Relaxed crystal structures

CaSnN2 (P-4m2), no spin, relaxed in r2SCAN:
{"group": "P-4m2", "cell": {"a": 3.467, "c": 5.476}, "sites": [["Sn", "1a", 0, 0, 0], ["Ca", "1c", 0.5, 0.5, 0.5], ["N", "2g", 0, 0.5, 0.2172]]}

CaPbN2 (P-4m2), no spin, relaxed in r2SCAN:
{"group": "P-4m2", "cell": {"a": 3.619, "c": 5.511}, "sites": [["Pb", "1a", 0, 0, 0], ["Ca", "1c", 0.5, 0.5, 0.5], ["N", "2g", 0, 0.5, 0.2329]]}
